Relaxed structures from a DFT study of the gas-phase addition MoO2I2 + SiH4 → Mo(SiH3O)(OH)I2

They can include metastable forms and fragments. Learned potentials proposed many of the starting structures.

A free molecule (4 H, 2 I, 1 Mo, 2 O and 1 Si atoms, triplet), relaxed in ωB97X-D3(BJ):
10
pbc="F F F"
Mo -1.181 0.088 0.633
I -1.544 -0.029 -1.917
I -2.515 2.206 1.237
O -1.915 -1.544 1.133
H -2.246 -2.155 0.458
O 0.662 0.202 0.752
Si 1.91 0.289 -0.35
H 3.162 0.418 0.434
H 1.727 1.474 -1.22
H 1.941 -0.95 -1.161

A free molecule (4 H, 2 I, 1 Mo, 2 O and 1 Si atoms, singlet), relaxed in ωB97X-D3(BJ):
10
pbc="F F F"
Mo -0.023 -0.994 -0.843
I -1.974 -2.664 -1.053
I 0.927 -1.74 1.43
O 1.413 -1.343 -1.963
H 2.2 -1.809 -1.645
O -0.466 0.755 -0.489
Si -0.507 1.733 0.863
H -1.087 3.028 0.433
H -1.357 1.108 1.902
H 0.873 1.927 1.365
